Relaxed structures from a DFT study of HCl adsorbed on bare Cu(100)

They can include metastable forms and reference structures, such as a clean host or a free molecule. Learned potentials proposed many of the starting structures, and made any amorphous part.

A slab (ClCu64H), relaxed in r2SCAN+rVV10 with the first 32 atoms held:
66
Lattice="10.07 0 0 0 10.07 0 0 0 22" pbc="T T F"
Cu 1.259 1.259 5
Cu 3.776 1.259 5
Cu 6.294 1.259 5
Cu 8.811 1.259 5
Cu 1.259 3.776 5
Cu 3.776 3.776 5
Cu 6.294 3.776 5
Cu 8.811 3.776 5
Cu 1.259 6.294 5
Cu 3.776 6.294 5
Cu 6.294 6.294 5
Cu 8.811 6.294 5
Cu 1.259 8.811 5
Cu 3.776 8.811 5
Cu 6.294 8.811 5
Cu 8.811 8.811 5
Cu 0 0 6.78
Cu 2.518 0 6.78
Cu 5.035 0 6.78
Cu 7.553 0 6.78
Cu 0 2.518 6.78
Cu 2.518 2.518 6.78
Cu 5.035 2.518 6.78
Cu 7.553 2.518 6.78
Cu 0 5.035 6.78
Cu 2.518 5.035 6.78
Cu 5.035 5.035 6.78
Cu 7.553 5.035 6.78
Cu 0 7.553 6.78
Cu 2.518 7.553 6.78
Cu 5.035 7.553 6.78
Cu 7.553 7.553 6.78
Cu 1.257 1.257 8.573
Cu 3.773 1.258 8.571
Cu 6.297 1.259 8.572
Cu 8.814 1.258 8.576
Cu 1.258 3.773 8.57
Cu 3.783 3.783 8.584
Cu 6.289 3.782 8.586
Cu 8.812 3.775 8.574
Cu 1.259 6.297 8.572
Cu 3.782 6.289 8.586
Cu 6.288 6.288 8.587
Cu 8.812 6.296 8.573
Cu 1.258 8.814 8.576
Cu 3.775 8.811 8.574
Cu 6.296 8.812 8.573
Cu 8.812 8.812 8.576
Cu 0 0.001 10.315
Cu 2.519 0.004 10.313
Cu 5.035 0 10.311
Cu 7.552 0 10.312
Cu 0.004 2.519 10.313
Cu 2.518 2.519 10.311
Cu 5.033 2.497 10.302
Cu 7.554 2.516 10.308
Cu 0.001 5.035 10.312
Cu 2.497 5.033 10.301
Cu 7.569 5.036 10.31
Cu 0 7.552 10.312
Cu 2.516 7.554 10.308
Cu 5.036 7.569 10.31
Cu 7.552 7.552 10.31
Cu 5.045 5.045 10.363
H 3.768 3.807 12.449
Cl 4.594 4.6 13.069

A slab (ClCu64H), relaxed in r2SCAN+rVV10 with the first 32 atoms held:
66
Lattice="10.07 0 0 0 10.07 0 0 0 22" pbc="T T F"
Cu 1.259 1.259 5
Cu 3.776 1.259 5
Cu 6.294 1.259 5
Cu 8.811 1.259 5
Cu 1.259 3.776 5
Cu 3.776 3.776 5
Cu 6.294 3.776 5
Cu 8.811 3.776 5
Cu 1.259 6.294 5
Cu 3.776 6.294 5
Cu 6.294 6.294 5
Cu 8.811 6.294 5
Cu 1.259 8.811 5
Cu 3.776 8.811 5
Cu 6.294 8.811 5
Cu 8.811 8.811 5
Cu 0 0 6.78
Cu 2.518 0 6.78
Cu 5.035 0 6.78
Cu 7.553 0 6.78
Cu 0 2.518 6.78
Cu 2.518 2.518 6.78
Cu 5.035 2.518 6.78
Cu 7.553 2.518 6.78
Cu 0 5.035 6.78
Cu 2.518 5.035 6.78
Cu 5.035 5.035 6.78
Cu 7.553 5.035 6.78
Cu 0 7.553 6.78
Cu 2.518 7.553 6.78
Cu 5.035 7.553 6.78
Cu 7.553 7.553 6.78
Cu 1.258 1.261 8.574
Cu 3.777 1.262 8.574
Cu 6.3 1.251 8.585
Cu 8.806 1.251 8.586
Cu 1.261 3.778 8.575
Cu 3.775 3.778 8.575
Cu 6.29 3.779 8.568
Cu 8.816 3.779 8.568
Cu 1.26 6.292 8.575
Cu 3.775 6.292 8.575
Cu 6.292 6.293 8.572
Cu 8.813 6.293 8.572
Cu 1.258 8.81 8.573
Cu 3.777 8.81 8.574
Cu 6.301 8.818 8.588
Cu 8.805 8.818 8.589
Cu 0.018 0.001 10.31
Cu 2.518 0 10.312
Cu 5.017 0.001 10.309
Cu 2.518 2.517 10.313
Cu 5.039 2.52 10.309
Cu 7.552 2.54 10.293
Cu 10.068 2.521 10.309
Cu 2.518 5.035 10.316
Cu 5.037 5.034 10.313
Cu 7.553 5.032 10.312
Cu 10.068 5.035 10.313
Cu 7.553 7.533 10.306
Cu 0 7.551 10.309
Cu 2.518 7.554 10.312
Cu 5.035 7.551 10.309
Cu 7.553 10.066 10.373
H 7.412 1.448 12.894
Cl 7.525 0.175 13.07

A slab (ClCu64H), relaxed in r2SCAN+rVV10 with the first 32 atoms held:
66
Lattice="10.07 0 0 0 10.07 0 0 0 22" pbc="T T F"
Cu 1.259 1.259 5
Cu 3.776 1.259 5
Cu 6.294 1.259 5
Cu 8.811 1.259 5
Cu 1.259 3.776 5
Cu 3.776 3.776 5
Cu 6.294 3.776 5
Cu 8.811 3.776 5
Cu 1.259 6.294 5
Cu 3.776 6.294 5
Cu 6.294 6.294 5
Cu 8.811 6.294 5
Cu 1.259 8.811 5
Cu 3.776 8.811 5
Cu 6.294 8.811 5
Cu 8.811 8.811 5
Cu 0 0 6.78
Cu 2.518 0 6.78
Cu 5.035 0 6.78
Cu 7.553 0 6.78
Cu 0 2.518 6.78
Cu 2.518 2.518 6.78
Cu 5.035 2.518 6.78
Cu 7.553 2.518 6.78
Cu 0 5.035 6.78
Cu 2.518 5.035 6.78
Cu 5.035 5.035 6.78
Cu 7.553 5.035 6.78
Cu 0 7.553 6.78
Cu 2.518 7.553 6.78
Cu 5.035 7.553 6.78
Cu 7.553 7.553 6.78
Cu 1.256 6.294 8.545
Cu 1.256 1.259 8.575
Cu 3.77 1.259 8.557
Cu 6.294 1.259 8.558
Cu 8.819 1.259 8.565
Cu 1.274 3.783 8.579
Cu 3.779 3.8 8.599
Cu 6.29 3.789 8.581
Cu 8.799 3.785 8.585
Cu 3.796 6.294 8.565
Cu 6.293 6.294 8.556
Cu 8.795 6.294 8.581
Cu 1.274 8.806 8.579
Cu 3.779 8.788 8.599
Cu 6.29 8.799 8.581
Cu 8.799 8.803 8.585
Cu 5.03 0.02 10.297
Cu 7.551 0.018 10.297
Cu 0.001 2.519 10.309
Cu 2.519 2.52 10.305
Cu 5.03 2.498 10.297
Cu 7.551 2.5 10.297
Cu 0.001 5.032 10.29
Cu 0.001 7.556 10.29
Cu 0.001 10.069 10.309
Cu 2.519 10.068 10.305
Cu 5.023 4.995 10.363
Cu 7.584 4.999 10.362
Cu 2.503 5.052 10.367
Cu 2.503 7.536 10.367
Cu 5.023 7.593 10.363
Cu 7.584 7.589 10.362
H 2.671 6.294 11.421
Cl 6.286 6.294 12.001

A slab (ClCu64H), relaxed in r2SCAN+rVV10 with the first 32 atoms held:
66
Lattice="10.07 0 0 0 10.07 0 0 0 22" pbc="T T F"
Cu 1.259 1.259 5
Cu 3.776 1.259 5
Cu 6.294 1.259 5
Cu 8.811 1.259 5
Cu 1.259 3.776 5
Cu 3.776 3.776 5
Cu 6.294 3.776 5
Cu 8.811 3.776 5
Cu 1.259 6.294 5
Cu 3.776 6.294 5
Cu 6.294 6.294 5
Cu 8.811 6.294 5
Cu 1.259 8.811 5
Cu 3.776 8.811 5
Cu 6.294 8.811 5
Cu 8.811 8.811 5
Cu 0 0 6.78
Cu 2.518 0 6.78
Cu 5.035 0 6.78
Cu 7.553 0 6.78
Cu 0 2.518 6.78
Cu 2.518 2.518 6.78
Cu 5.035 2.518 6.78
Cu 7.553 2.518 6.78
Cu 0 5.035 6.78
Cu 2.518 5.035 6.78
Cu 5.035 5.035 6.78
Cu 7.553 5.035 6.78
Cu 0 7.553 6.78
Cu 2.518 7.553 6.78
Cu 5.035 7.553 6.78
Cu 7.553 7.553 6.78
Cu 1.257 1.259 8.573
Cu 3.778 1.259 8.574
Cu 6.295 1.256 8.575
Cu 8.811 1.258 8.576
Cu 1.265 3.782 8.588
Cu 3.77 3.781 8.587
Cu 6.294 3.773 8.572
Cu 8.812 3.775 8.573
Cu 1.264 6.288 8.586
Cu 3.77 6.287 8.584
Cu 6.295 6.297 8.57
Cu 8.812 6.296 8.574
Cu 1.256 8.812 8.572
Cu 3.78 8.813 8.57
Cu 6.296 8.813 8.573
Cu 8.809 8.812 8.576
Cu 0.001 0.001 10.312
Cu 2.518 0 10.312
Cu 7.552 0 10.315
Cu 0.001 2.518 10.31
Cu 2.517 2.501 10.31
Cu 5.037 2.516 10.308
Cu 7.553 2.519 10.312
Cu 5.056 5.038 10.301
Cu 7.553 5.036 10.312
Cu 10.054 5.035 10.31
Cu 2.52 7.573 10.301
Cu 5.034 7.552 10.31
Cu 7.549 7.551 10.313
Cu 10.069 7.554 10.308
Cu 5.034 10.067 10.313
Cu 2.509 5.027 10.366
H 3.74 6.258 12.517
Cl 2.911 5.427 13.075

A slab (ClCu64H), relaxed in r2SCAN+rVV10 with the first 32 atoms held:
66
Lattice="10.07 0 0 0 10.07 0 0 0 22" pbc="T T F"
Cu 1.259 1.259 5
Cu 3.776 1.259 5
Cu 6.294 1.259 5
Cu 8.811 1.259 5
Cu 1.259 3.776 5
Cu 3.776 3.776 5
Cu 6.294 3.776 5
Cu 8.811 3.776 5
Cu 1.259 6.294 5
Cu 3.776 6.294 5
Cu 6.294 6.294 5
Cu 8.811 6.294 5
Cu 1.259 8.811 5
Cu 3.776 8.811 5
Cu 6.294 8.811 5
Cu 8.811 8.811 5
Cu 0 0 6.78
Cu 2.518 0 6.78
Cu 5.035 0 6.78
Cu 7.553 0 6.78
Cu 0 2.518 6.78
Cu 2.518 2.518 6.78
Cu 5.035 2.518 6.78
Cu 7.553 2.518 6.78
Cu 0 5.035 6.78
Cu 2.518 5.035 6.78
Cu 5.035 5.035 6.78
Cu 7.553 5.035 6.78
Cu 0 7.553 6.78
Cu 2.518 7.553 6.78
Cu 5.035 7.553 6.78
Cu 7.553 7.553 6.78
Cu 6.283 6.283 8.532
Cu 1.27 1.27 8.594
Cu 3.774 1.272 8.583
Cu 6.281 1.275 8.585
Cu 8.812 1.253 8.561
Cu 1.273 3.773 8.583
Cu 3.785 3.784 8.569
Cu 6.279 3.776 8.581
Cu 8.796 3.79 8.577
Cu 1.274 6.281 8.585
Cu 3.776 6.279 8.581
Cu 8.814 6.304 8.559
Cu 1.253 8.812 8.561
Cu 3.79 8.796 8.577
Cu 6.304 8.814 8.559
Cu 8.802 8.802 8.597
Cu 0.002 0.002 10.312
Cu 7.548 0.005 10.308
Cu 7.567 2.523 10.299
Cu 10.052 2.516 10.3
Cu 10.051 5.037 10.297
Cu 7.552 5.063 10.332
Cu 0.006 7.547 10.308
Cu 7.545 7.545 10.348
Cu 2.523 7.566 10.298
Cu 5.061 7.553 10.331
Cu 2.517 10.05 10.3
Cu 5.037 10.05 10.296
Cu 2.481 2.479 10.367
Cu 5.067 2.485 10.364
Cu 2.485 5.067 10.363
Cu 5.08 5.081 10.392
H 6.315 6.303 11.009
Cl 3.773 3.776 12.002

A slab (ClCu64H), relaxed in r2SCAN+rVV10 with the first 32 atoms held:
66
Lattice="10.07 0 0 0 10.07 0 0 0 22" pbc="T T F"
Cu 1.259 1.259 5
Cu 3.776 1.259 5
Cu 6.294 1.259 5
Cu 8.811 1.259 5
Cu 1.259 3.776 5
Cu 3.776 3.776 5
Cu 6.294 3.776 5
Cu 8.811 3.776 5
Cu 1.259 6.294 5
Cu 3.776 6.294 5
Cu 6.294 6.294 5
Cu 8.811 6.294 5
Cu 1.259 8.811 5
Cu 3.776 8.811 5
Cu 6.294 8.811 5
Cu 8.811 8.811 5
Cu 0 0 6.78
Cu 2.518 0 6.78
Cu 5.035 0 6.78
Cu 7.553 0 6.78
Cu 0 2.518 6.78
Cu 2.518 2.518 6.78
Cu 5.035 2.518 6.78
Cu 7.553 2.518 6.78
Cu 0 5.035 6.78
Cu 2.518 5.035 6.78
Cu 5.035 5.035 6.78
Cu 7.553 5.035 6.78
Cu 0 7.553 6.78
Cu 2.518 7.553 6.78
Cu 5.035 7.553 6.78
Cu 7.553 7.553 6.78
Cu 1.258 1.26 8.576
Cu 3.775 1.259 8.573
Cu 6.296 1.259 8.573
Cu 8.812 1.262 8.576
Cu 1.256 3.776 8.576
Cu 3.773 3.776 8.572
Cu 6.297 3.775 8.57
Cu 8.814 3.774 8.574
Cu 1.259 6.292 8.573
Cu 3.781 6.3 8.586
Cu 6.287 6.301 8.584
Cu 8.813 6.291 8.57
Cu 1.259 8.813 8.573
Cu 3.782 8.806 8.588
Cu 6.288 8.807 8.587
Cu 8.812 8.815 8.572
Cu 0.001 -0.001 10.312
Cu 2.518 0 10.31
Cu 5.035 0.017 10.31
Cu 7.554 0.002 10.308
Cu 0 2.518 10.315
Cu 2.519 2.517 10.312
Cu 5.036 2.518 10.312
Cu 7.551 2.521 10.313
Cu 2.516 5.034 10.308
Cu 5.038 5.014 10.301
Cu 7.552 5.036 10.31
Cu 10.067 5.037 10.313
Cu 0 7.552 10.311
Cu 2.501 7.554 10.31
Cu 7.574 7.55 10.301
Cu 5.026 7.562 10.365
H 6.271 6.312 12.484
Cl 5.45 7.134 13.07

A slab (ClCu64H), relaxed in r2SCAN+rVV10 with the first 32 atoms held:
66
Lattice="10.07 0 0 0 10.07 0 0 0 22" pbc="T T F"
Cu 1.259 1.259 5
Cu 3.776 1.259 5
Cu 6.294 1.259 5
Cu 8.811 1.259 5
Cu 1.259 3.776 5
Cu 3.776 3.776 5
Cu 6.294 3.776 5
Cu 8.811 3.776 5
Cu 1.259 6.294 5
Cu 3.776 6.294 5
Cu 6.294 6.294 5
Cu 8.811 6.294 5
Cu 1.259 8.811 5
Cu 3.776 8.811 5
Cu 6.294 8.811 5
Cu 8.811 8.811 5
Cu 0 0 6.78
Cu 2.518 0 6.78
Cu 5.035 0 6.78
Cu 7.553 0 6.78
Cu 0 2.518 6.78
Cu 2.518 2.518 6.78
Cu 5.035 2.518 6.78
Cu 7.553 2.518 6.78
Cu 0 5.035 6.78
Cu 2.518 5.035 6.78
Cu 5.035 5.035 6.78
Cu 7.553 5.035 6.78
Cu 0 7.553 6.78
Cu 2.518 7.553 6.78
Cu 5.035 7.553 6.78
Cu 7.553 7.553 6.78
Cu 1.258 1.256 8.575
Cu 3.775 1.259 8.574
Cu 6.296 1.259 8.573
Cu 8.812 1.258 8.576
Cu 1.258 3.773 8.572
Cu 3.783 3.781 8.587
Cu 6.288 3.782 8.587
Cu 8.812 3.775 8.573
Cu 1.258 6.297 8.57
Cu 3.784 6.287 8.584
Cu 6.289 6.288 8.586
Cu 8.811 6.296 8.574
Cu 1.257 8.814 8.573
Cu 3.773 8.813 8.57
Cu 6.297 8.812 8.572
Cu 8.814 8.812 8.576
Cu 0 0 10.315
Cu 5.035 0 10.311
Cu 7.551 0.001 10.312
Cu 0 2.519 10.312
Cu 2.516 2.516 10.308
Cu 5.036 2.501 10.31
Cu 7.552 2.518 10.31
Cu 0 5.036 10.311
Cu 2.497 5.038 10.301
Cu 7.569 5.034 10.31
Cu 0.003 7.551 10.313
Cu 2.518 7.552 10.31
Cu 5.033 7.574 10.301
Cu 7.554 7.554 10.308
Cu 2.519 10.067 10.313
Cu 5.044 5.026 10.366
H 3.81 6.255 12.506
Cl 4.637 5.425 13.068

A slab (ClCu64H), relaxed in rev-vdW-DF2 with the first 32 atoms held:
66
Lattice="10.204 0 0 0 10.204 0 0 0 22.2926" pbc="T T F"
Cu 1.276 1.276 5.067
Cu 3.826 1.276 5.067
Cu 6.378 1.276 5.067
Cu 8.928 1.276 5.067
Cu 1.276 3.826 5.067
Cu 3.826 3.826 5.067
Cu 6.378 3.826 5.067
Cu 8.928 3.826 5.067
Cu 1.276 6.378 5.067
Cu 3.826 6.378 5.067
Cu 6.378 6.378 5.067
Cu 8.928 6.378 5.067
Cu 1.276 8.928 5.067
Cu 3.826 8.928 5.067
Cu 6.378 8.928 5.067
Cu 8.928 8.928 5.067
Cu 0 0 6.87
Cu 2.551 0 6.87
Cu 5.102 0 6.87
Cu 7.653 0 6.87
Cu 0 2.551 6.87
Cu 2.551 2.551 6.87
Cu 5.102 2.551 6.87
Cu 7.653 2.551 6.87
Cu 0 5.102 6.87
Cu 2.551 5.102 6.87
Cu 5.102 5.102 6.87
Cu 7.653 5.102 6.87
Cu 0 7.653 6.87
Cu 2.551 7.653 6.87
Cu 5.102 7.653 6.87
Cu 7.653 7.653 6.87
Cu 1.275 1.276 8.685
Cu 3.827 1.276 8.686
Cu 6.378 1.274 8.686
Cu 8.928 1.276 8.686
Cu 1.277 3.828 8.689
Cu 3.825 3.827 8.689
Cu 6.378 3.825 8.684
Cu 8.928 3.826 8.685
Cu 1.276 6.376 8.688
Cu 3.824 6.375 8.685
Cu 6.38 6.379 8.682
Cu 8.929 6.378 8.686
Cu 1.274 8.929 8.684
Cu 3.828 8.931 8.683
Cu 6.379 8.93 8.684
Cu 8.927 8.929 8.686
Cu 0 0.001 10.446
Cu 2.551 0.001 10.446
Cu 7.653 0 10.447
Cu 2.551 2.546 10.446
Cu 0 2.551 10.445
Cu 5.103 2.551 10.445
Cu 7.653 2.551 10.446
Cu 5.11 5.105 10.439
Cu 7.653 5.102 10.446
Cu 10.2 5.102 10.446
Cu 0 7.654 10.445
Cu 2.554 7.66 10.439
Cu 5.1 7.651 10.445
Cu 7.65 7.653 10.447
Cu 5.102 10.202 10.447
Cu 2.547 5.098 10.456
H 3.9 6.451 12.507
Cl 3.341 5.89 13.558

A slab (ClCu64H), relaxed in vdW-DF2 with the first 32 atoms held:
66
Lattice="10.6168 0 0 0 10.6168 0 0 0 23.1946" pbc="T T F"
Cu 1.327 1.327 5.271
Cu 3.981 1.327 5.271
Cu 6.636 1.327 5.271
Cu 9.289 1.327 5.271
Cu 1.327 3.981 5.271
Cu 3.981 3.981 5.271
Cu 6.636 3.981 5.271
Cu 9.289 3.981 5.271
Cu 1.327 6.636 5.271
Cu 3.981 6.636 5.271
Cu 6.636 6.636 5.271
Cu 9.289 6.636 5.271
Cu 1.327 9.289 5.271
Cu 3.981 9.289 5.271
Cu 6.636 9.289 5.271
Cu 9.289 9.289 5.271
Cu 0 0 7.148
Cu 2.655 0 7.148
Cu 5.308 0 7.148
Cu 7.963 0 7.148
Cu 0 2.655 7.148
Cu 2.655 2.655 7.148
Cu 5.308 2.655 7.148
Cu 7.963 2.655 7.148
Cu 0 5.308 7.148
Cu 2.655 5.308 7.148
Cu 5.308 5.308 7.148
Cu 7.963 5.308 7.148
Cu 0 7.963 7.148
Cu 2.655 7.963 7.148
Cu 5.308 7.963 7.148
Cu 7.963 7.963 7.148
Cu 1.327 1.327 9.034
Cu 3.982 1.327 9.035
Cu 6.636 1.327 9.034
Cu 9.29 1.327 9.034
Cu 1.327 3.981 9.034
Cu 3.982 3.98 9.034
Cu 6.636 3.981 9.034
Cu 9.29 3.982 9.035
Cu 1.326 6.636 9.034
Cu 3.98 6.634 9.03
Cu 6.638 6.635 9.03
Cu 9.29 6.636 9.035
Cu 1.326 9.29 9.034
Cu 3.981 9.293 9.031
Cu 6.637 9.292 9.032
Cu 9.29 9.29 9.035
Cu 5.307 7.961 10.848
Cu 0 0 10.855
Cu 2.655 0 10.856
Cu 7.963 0 10.856
Cu 0 2.654 10.855
Cu 2.654 2.654 10.856
Cu 5.309 2.655 10.856
Cu 7.963 2.654 10.855
Cu 0 5.309 10.856
Cu 2.653 5.307 10.852
Cu 5.31 5.311 10.85
Cu 7.963 5.309 10.856
Cu 0.001 7.963 10.855
Cu 2.657 7.964 10.85
Cu 7.961 7.963 10.855
Cu 5.309 10.615 10.855
H 4.433 7.088 13.169
Cl 4.218 6.873 14.436

A slab (ClCu64H), relaxed in rev-vdW-DF2 with the first 32 atoms held:
66
Lattice="10.204 0 0 0 10.204 0 0 0 22.2926" pbc="T T F"
Cu 1.276 1.276 5.067
Cu 3.826 1.276 5.067
Cu 6.378 1.276 5.067
Cu 8.928 1.276 5.067
Cu 1.276 3.826 5.067
Cu 3.826 3.826 5.067
Cu 6.378 3.826 5.067
Cu 8.928 3.826 5.067
Cu 1.276 6.378 5.067
Cu 3.826 6.378 5.067
Cu 6.378 6.378 5.067
Cu 8.928 6.378 5.067
Cu 1.276 8.928 5.067
Cu 3.826 8.928 5.067
Cu 6.378 8.928 5.067
Cu 8.928 8.928 5.067
Cu 0 0 6.87
Cu 2.551 0 6.87
Cu 5.102 0 6.87
Cu 7.653 0 6.87
Cu 0 2.551 6.87
Cu 2.551 2.551 6.87
Cu 5.102 2.551 6.87
Cu 7.653 2.551 6.87
Cu 0 5.102 6.87
Cu 2.551 5.102 6.87
Cu 5.102 5.102 6.87
Cu 7.653 5.102 6.87
Cu 0 7.653 6.87
Cu 2.551 7.653 6.87
Cu 5.102 7.653 6.87
Cu 7.653 7.653 6.87
Cu 6.366 6.367 8.638
Cu 1.287 1.286 8.703
Cu 3.824 1.289 8.693
Cu 6.366 1.291 8.695
Cu 8.93 1.27 8.672
Cu 1.289 3.824 8.693
Cu 3.836 3.836 8.68
Cu 6.363 3.826 8.692
Cu 8.914 3.839 8.687
Cu 1.291 6.366 8.695
Cu 3.826 6.363 8.692
Cu 8.931 6.387 8.67
Cu 1.27 8.93 8.672
Cu 3.839 8.914 8.687
Cu 6.387 8.931 8.67
Cu 8.919 8.919 8.706
Cu 0.002 0.002 10.446
Cu 7.649 0.003 10.442
Cu 7.667 2.556 10.435
Cu 10.187 2.55 10.435
Cu 10.185 5.104 10.431
Cu 0.003 7.649 10.442
Cu 2.556 7.667 10.435
Cu 2.55 10.186 10.435
Cu 5.105 10.185 10.431
Cu 2.515 2.514 10.494
Cu 5.134 2.519 10.49
Cu 2.519 5.134 10.49
Cu 7.654 5.128 10.465
Cu 5.15 5.15 10.524
Cu 7.644 7.644 10.481
Cu 5.128 7.655 10.464
H 6.39 6.385 11.122
Cl 3.832 3.83 12.154

A slab (ClCu64H), relaxed in vdW-DF2 with the first 32 atoms held:
66
Lattice="10.6168 0 0 0 10.6168 0 0 0 23.1946" pbc="T T F"
Cu 1.327 1.327 5.271
Cu 3.981 1.327 5.271
Cu 6.636 1.327 5.271
Cu 9.289 1.327 5.271
Cu 1.327 3.981 5.271
Cu 3.981 3.981 5.271
Cu 6.636 3.981 5.271
Cu 9.289 3.981 5.271
Cu 1.327 6.636 5.271
Cu 3.981 6.636 5.271
Cu 6.636 6.636 5.271
Cu 9.289 6.636 5.271
Cu 1.327 9.289 5.271
Cu 3.981 9.289 5.271
Cu 6.636 9.289 5.271
Cu 9.289 9.289 5.271
Cu 0 0 7.148
Cu 2.655 0 7.148
Cu 5.308 0 7.148
Cu 7.963 0 7.148
Cu 0 2.655 7.148
Cu 2.655 2.655 7.148
Cu 5.308 2.655 7.148
Cu 7.963 2.655 7.148
Cu 0 5.308 7.148
Cu 2.655 5.308 7.148
Cu 5.308 5.308 7.148
Cu 7.963 5.308 7.148
Cu 0 7.963 7.148
Cu 2.655 7.963 7.148
Cu 5.308 7.963 7.148
Cu 7.963 7.963 7.148
Cu 6.611 1.344 9.046
Cu 9.294 1.319 9.007
Cu 6.612 3.961 9.039
Cu 9.266 4.01 9.037
Cu 1.321 6.639 9.014
Cu 4.006 6.606 9.045
Cu 6.644 6.64 8.998
Cu 1.317 9.29 9.021
Cu 3.973 9.291 9.011
Cu 6.647 9.289 9.013
Cu 9.295 9.285 9.025
Cu 1.35 1.343 9.058
Cu 3.975 1.353 9.055
Cu 1.355 3.96 9.05
Cu 4.005 3.974 9.088
Cu 9.271 6.624 9.054
Cu 7.967 0.002 10.844
Cu 10.613 0.001 10.849
Cu 8 2.621 10.833
Cu 10.574 2.658 10.84
Cu 10.613 5.308 10.84
Cu 2.645 5.361 10.831
Cu 2.652 7.96 10.846
Cu 5.301 7.992 10.828
Cu 7.968 8 10.841
Cu 2.641 10.561 10.828
Cu 5.32 10.564 10.821
Cu 5.35 5.37 10.937
Cu 0.003 7.96 10.855
Cu 5.41 2.6 10.972
Cu 2.525 2.658 10.992
Cu 7.97 5.308 10.951
H 6.66 5.35 11.973
Cl 3.974 2.655 12.852
